Relaxed surfaces of CoZn3 (I4/mmm)

Miller indices refer to the conventional cell with roughly a = 3.6 Å, c = 7.9 Å. A slab's termination, or an adsorbate's site, needn't be the most stable one. Unless it was free, the lattice is the bulk crystal's, which may come from another functional.

A (112) slab (4 Co and 12 Zn atoms, net moment 3.6 μB), relaxed in RPBE:
16
Lattice="4.8209 0 0 0 5.1873 0 0 0 20.5789" pbc="T T F"
Zn 1.488 0 6.877
Zn 3.883 1.338 6.911
Zn 3.883 3.849 6.911
Co 1.422 2.594 7.208
Co 0.014 0 9.143
Zn 2.418 1.287 9.175
Zn 2.418 3.901 9.175
Zn 4.805 2.594 9.27
Zn 3.441 0 11.309
Zn 1.008 1.307 11.403
Co 3.412 2.594 11.436
Zn 1.008 3.88 11.403
Co 2.003 0 13.371
Zn 4.364 1.255 13.668
Zn 1.937 2.594 13.702
Zn 4.364 3.932 13.668

A (112) slab with H added as an adsorbate (8 Co, 1 H and 24 Zn atoms, net moment 6.7 μB), relaxed in RPBE with the first 16 atoms held:
33
Lattice="4.8209 5.1873 0 -4.8209 5.1873 0 0 0 20.5789" pbc="T T F"
Zn -3.332 5.187 5.627
Zn 1.488 5.187 5.627
Zn -0.938 1.338 5.661
Zn -0.938 3.849 5.661
Zn -0.938 6.526 5.661
Zn -0.938 9.036 5.661
Co 1.422 2.594 5.958
Co 1.422 7.781 5.958
Zn -2.403 3.901 7.925
Zn 2.418 3.901 7.925
Co -4.807 5.187 7.893
Co 0.014 5.187 7.893
Zn -2.403 6.474 7.925
Zn 2.418 6.474 7.925
Zn -0.015 2.594 8.02
Zn -0.015 7.781 8.02
Zn -1.375 5.187 10.036
Zn 3.439 5.187 10.045
Zn 1.002 3.88 10.136
Zn 1.003 6.496 10.135
Zn 1.016 1.302 10.155
Co -1.423 2.597 10.202
Co -1.423 7.777 10.201
Zn 1.017 9.074 10.157
Co -2.725 5.191 12.126
Co 2.007 5.19 12.1
Zn -0.45 1.247 12.389
Zn 1.921 2.6 12.437
Zn -0.433 3.911 12.395
Zn -0.434 6.466 12.391
Zn 1.922 7.779 12.439
Zn -0.451 9.13 12.39
H -1.717 5.186 13.354

A (112) slab with CH3 added as an adsorbate (1 C, 8 Co, 3 H and 24 Zn atoms, net moment 6.9 μB), relaxed in RPBE with the first 16 atoms held:
36
Lattice="4.8209 5.1873 0 -4.8209 5.1873 0 0 0 20.5789" pbc="T T F"
Zn -3.332 5.187 5.627
Zn 1.488 5.187 5.627
Zn -0.938 1.338 5.661
Zn -0.938 3.849 5.661
Zn -0.938 6.526 5.661
Zn -0.938 9.036 5.661
Co 1.422 2.594 5.958
Co 1.422 7.781 5.958
Zn -2.403 3.901 7.925
Zn 2.418 3.901 7.925
Co -4.807 5.187 7.893
Co 0.014 5.187 7.893
Zn -2.403 6.474 7.925
Zn 2.418 6.474 7.925
Zn -0.015 2.594 8.02
Zn -0.015 7.781 8.02
Zn 3.45 5.187 10.032
Zn 0.998 3.882 10.108
Zn -1.413 5.187 10.08
Zn 0.998 6.492 10.108
Zn 1.031 1.294 10.191
Co -1.423 2.595 10.177
Co -1.423 7.779 10.177
Zn 1.031 9.08 10.191
Co 1.997 5.187 12.077
Co -2.706 5.187 12.331
Zn -0.522 1.256 12.368
Zn 1.921 2.608 12.412
Zn -0.406 3.922 12.371
Zn -0.406 6.453 12.371
Zn 1.921 7.767 12.412
Zn -0.522 9.118 12.368
C -2.433 5.187 14.366
H -3.471 5.187 14.733
H -1.928 4.303 14.779
H -1.928 6.072 14.779
